Relaxed surfaces of LuSF (R-3m)

Miller indices refer to the conventional cell with roughly a = 3.9 Å, c = 24.8 Å. A slab's termination, or an adsorbate's site, needn't be the most stable one. Unless it was free, the lattice is the bulk crystal's, which may come from another functional.

A (01-12) slab (10 F, 10 Lu and 10 S atoms), relaxed in r2SCAN:
30
Lattice="3.9216 0 0 0 8.5658 0 0 0 30.3419" pbc="T T F"
F 0 2.93 7.709
S 1.961 8.51 7.783
Lu 1.961 2.451 8.669
Lu 0 7.094 8.749
S 1.961 5.224 9.198
F 0 1.651 9.727
F 1.961 2.386 10.886
S 0 7.547 11.298
Lu 1.961 5.804 11.833
Lu 0 1.619 11.915
S 0 4.188 12.621
F 1.961 1.035 12.871
F 0 1.306 14.173
S 1.961 6.654 14.423
Lu 1.961 0.692 15.171
Lu 0 4.975 15.171
S 1.961 3.296 15.919
F 0 0.078 16.169
F 1.961 0.349 17.47
S 0 5.762 17.721
Lu 0 8.331 18.427
Lu 1.961 4.146 18.509
S 0 2.403 19.044
F 1.961 7.564 19.456
F 0 8.299 20.615
S 1.961 4.726 21.144
Lu 0 2.856 21.593
Lu 1.961 7.5 21.673
S 1.961 1.44 22.559
F 0 7.021 22.633

A (0001) slab (8 F, 8 Lu and 8 S atoms), relaxed in r2SCAN:
24
Lattice="3.9216 0 0 0 6.7924 0 0 0 31.7622" pbc="T T F"
F 1.481 6.278 7.44
F 3.445 1.819 7.725
Lu 1.485 1.181 8.381
S 3.439 0.14 10.314
S 1.478 3.291 10.284
Lu 3.439 4.534 11.58
Lu 1.478 1.191 11.959
S 1.477 5.609 13.123
S 3.438 2.384 13.251
F 1.47 1.117 15.476
F 3.431 4.582 15.581
Lu 1.47 5.679 15.838
Lu 3.43 2.286 15.927
F 1.47 3.382 16.185
F 3.43 0.055 16.29
S 1.463 5.58 18.514
S 3.423 2.355 18.643
Lu 3.423 6.773 19.806
Lu 1.462 3.43 20.186
S 1.461 1.032 21.452
S 3.422 4.673 21.482
Lu 3.416 6.783 23.385
F 1.456 6.145 24.041
F 3.42 1.686 24.326

A (01-15) slab (20 F, 20 Lu and 20 S atoms), relaxed in r2SCAN with the first 24 atoms held:
60
Lattice="7.8431 0 0 -1.9608 10.0142 0 0 0 28.7102" pbc="T T F"
Lu 1.961 8.303 11.947
Lu 5.882 8.303 11.947
F 0 7.377 12.685
F 3.922 7.377 12.685
S 0 4.156 13.223
S 3.922 4.156 13.223
Lu 1.961 2.336 13.348
Lu 5.882 2.336 13.348
S 0 0.515 13.473
S 3.922 0.515 13.473
F 1.961 7.309 14.011
F 5.882 7.309 14.011
Lu 0 6.383 14.749
Lu 3.922 6.383 14.749
F 1.961 5.457 15.487
F 5.882 5.457 15.487
S 1.961 2.237 16.025
S 5.882 2.237 16.025
Lu 0 0.416 16.15
Lu 3.922 0.416 16.15
S 0 8.61 16.275
S 3.922 8.61 16.275
F 0 5.389 16.813
F 3.922 5.389 16.813
S 4.01 8.2 7.388
S -0.05 8.209 7.477
S 3.847 4.746 7.899
S 0.096 4.767 7.892
Lu 5.889 6.427 7.96
Lu 1.991 6.722 8.257
F -0.103 0.964 8.379
F 3.843 0.825 8.644
Lu 5.841 0.07 9.119
Lu 1.79 0.175 9.066
F 2.138 8.612 9.762
F 5.841 9.207 10.002
Lu -0.013 4.21 10.348
Lu 3.91 4.196 10.356
S 5.867 6.059 10.58
S 1.931 2.378 10.733
S 5.876 2.393 10.724
S 1.949 5.918 10.793
F 0.113 9.256 11.137
F 3.854 9.342 11.308
Lu 1.959 4.546 17.42
Lu 5.897 4.567 17.448
F 0.338 3.62 18.594
F 3.408 3.611 18.712
Lu 0.037 8.202 18.778
Lu 3.868 8.186 18.781
S 7.827 0.025 18.94
S 3.917 0.071 19.033
F 5.825 3.187 19.234
S 1.941 6.522 19.217
S 5.882 6.548 19.194
Lu -0.193 2.229 20.095
Lu 4.013 2.457 20.398
F 1.806 2.248 20.742
F 5.977 1.753 21.263
F 3.982 3.672 21.933

A (01-18) slab (10 F, 10 Lu and 10 S atoms), relaxed in r2SCAN:
30
Lattice="3.9216 0 0 0 12.2583 0 0 0 25.4087" pbc="T T F"
F 0 1.66 7.415
S 0 5.323 7.879
Lu 1.961 0.882 8.282
S 0 8.819 8.343
Lu 1.961 7.045 8.367
F 0 11.915 8.557
F 1.961 11.711 9.9
S 1.961 2.647 10.093
Lu 0 4.489 10.322
Lu 0 10.491 10.358
S 1.961 6.211 10.824
F 1.961 9.529 10.901
F 0 9.085 12.134
S 0 0.124 12.431
Lu 1.961 1.935 12.704
Lu 1.961 8.064 12.704
S 0 3.746 12.978
F 0 7.042 13.275
F 1.961 6.598 14.507
S 1.961 9.917 14.585
Lu 0 5.637 15.051
Lu 0 11.639 15.086
S 1.961 1.222 15.316
F 1.961 4.417 15.508
F 0 4.212 16.852
Lu 1.961 9.083 17.042
Lu 1.961 2.987 17.126
S 0 7.309 17.066
S 0 10.805 17.53
F 0 2.21 17.994

A (0 1 -1 11) slab (12 F, 12 Lu and 12 S atoms), relaxed in r2SCAN with the first 14 atoms held:
36
Lattice="3.9216 0 0 1.9608 14.9437 0 0 0 26.4699" pbc="T T F"
F 1.961 12.169 11.34
S 3.922 2.682 11.375
Lu 1.961 4.417 11.942
S 3.922 6.152 12.509
F 3.922 11.609 12.544
Lu 1.961 10.474 12.881
F 3.922 9.339 13.218
S 3.922 14.796 13.252
Lu 3.922 1.587 13.819
S 1.961 3.322 14.386
F 1.961 8.779 14.421
Lu 3.922 7.644 14.758
F 1.961 6.509 15.095
S 1.961 11.966 15.13
S 3.922 8.448 7.688
Lu 1.961 10.003 8.483
F 1.961 2.095 8.604
S 3.922 11.821 8.694
Lu 3.922 1.197 9.295
F 3.922 14.869 9.355
S 1.961 5.384 9.572
Lu 3.922 7.108 9.906
F 1.961 14.48 10.669
S 1.961 8.862 10.787
Lu 3.922 13.155 10.857
Lu 3.922 13.574 15.792
S 3.922 0.465 16.357
Lu 1.961 4.8 16.429
F 3.922 5.839 16.465
F 3.922 3.503 16.821
S 3.922 8.947 17.098
Lu 1.961 10.714 17.374
S 3.922 12.377 18.111
Lu 3.922 2.035 18.297
F 1.961 3.702 18.344
F 1.961 1.371 19.03

A (1 1 -2 12) slab (16 F, 16 Lu and 16 S atoms), relaxed in r2SCAN with the first 20 atoms held:
48
Lattice="6.7924 0 0 2.2641 11.3913 0 0 0 26.0669" pbc="T T F"
Lu 5.66 1.941 10.9
Lu 3.396 7.637 10.9
F 7.924 7.888 11.139
S 6.792 10.944 11.337
S 3.396 2.979 11.886
F 2.264 6.035 12.084
Lu 2.264 0.591 12.322
Lu 6.792 6.287 12.322
F 4.528 6.538 12.561
S 3.396 9.594 12.759
S 6.792 1.629 13.308
F 5.66 4.685 13.506
Lu 3.396 4.937 13.744
Lu 7.924 10.632 13.744
F 1.132 5.188 13.983
S 6.792 8.244 14.181
S 3.396 0.279 14.73
F 2.264 3.335 14.928
Lu 6.792 3.586 15.166
Lu 4.528 9.282 15.166
S 6.624 7.211 7.461
F 8.444 10.305 7.634
F 5.628 10.447 7.782
Lu 3.626 10.359 8.393
S 4.726 2.776 8.526
Lu 5.524 5.399 8.8
S 3.029 5.933 8.933
Lu 6.993 9.176 8.956
Lu 2.503 3.487 9.565
F 2.382 9.089 9.553
F 4.792 9.093 9.724
S 1.217 1.04 9.815
F 5.571 6.863 10.47
S 6.991 4.239 10.647
S 3.197 6.984 15.42
F 4.617 4.36 15.597
F 5.397 2.13 16.343
S 2.179 10.183 16.252
F 1.014 2.134 16.514
Lu 7.686 7.736 16.502
Lu 3.196 2.047 17.111
S 7.159 5.29 17.134
Lu 4.664 5.824 17.267
S 5.462 8.447 17.541
Lu 6.563 0.864 17.674
F 4.561 0.776 18.285
F 1.745 0.918 18.433
S 3.564 4.012 18.606
